Relaxed crystal structures

Ga4TiO8 (C2/m), relaxed in HSE06:
{"group": "C2/m", "cell": {"a": 12.253, "b": 3.022, "c": 9.484, "beta": 124.33}, "sites": [["Ga", "4i", 0.2405, 0, 0.6369], ["Ga", "4i", 0.4647, 0, 0.288], ["Ti", "2a", 0, 0, 0], ["O", "4i", 0.1072, 0, 0.6892], ["O", "4i", 0.1655, 0, 0.2191], ["O", "4i", 0.3543, 0, 0.5403], ["O", "4i", 0.4444, 0, 0.0801]]}

ZnIn2O4 (Fd-3m), relaxed in HSE06:
{"group": "Fd-3m", "origin": 2, "cell": {"a": 8.925}, "sites": [["Zn", "8a", 0.125, 0.125, 0.125], ["In", "16d", 0.5, 0.5, 0.5], ["O", "32e", 0.2566, 0.2566, 0.2566]]}

Ga2SnO4 (Ama2), relaxed in HSE06:
{"group": "Ama2", "cell": {"a": 8.497, "b": 9.615, "c": 5.186}, "sites": [["Ga", "8c", 0.0514, 0.1701, 0], ["Sn", "4b", 0.25, 0.0511, 0.4754], ["O", "4a", 0, 0, 0.1267], ["O", "4b", 0.25, 0.1853, 0.1559], ["O", "8c", 0.0696, 0.1911, 0.6485]]}

Sr5Ga6O14 (P21/c), relaxed in HSE06:
{"group": "P2_1/c", "cell": {"a": 8.179, "b": 8.198, "c": 10.928, "beta": 92.97}, "sites": [["Sr", "2a", 0, 0, 0], ["Sr", "4e", 0.1605, 0.0884, 0.4687], ["Sr", "4e", 0.4102, 0.7499, 0.0016], ["Ga", "4e", 0.1052, 0.7293, 0.7381], ["Ga", "4e", 0.2666, 0.0872, 0.7538], ["Ga", "4e", 0.3863, 0.0594, 0.2131], ["O", "4e", 0.1011, 0.1811, 0.8394], ["O", "4e", 0.1095, 0.7215, 0.9037], ["O", "4e", 0.16, 0.5753, 0.1622], ["O", "4e", 0.2291, 0.5835, 0.6511], ["O", "4e", 0.3352, 0.2383, 0.6403], ["O", "4e", 0.4116, 0.0614, 0.3777], ["O", "4e", 0.4255, 0.0092, 0.8632]]}
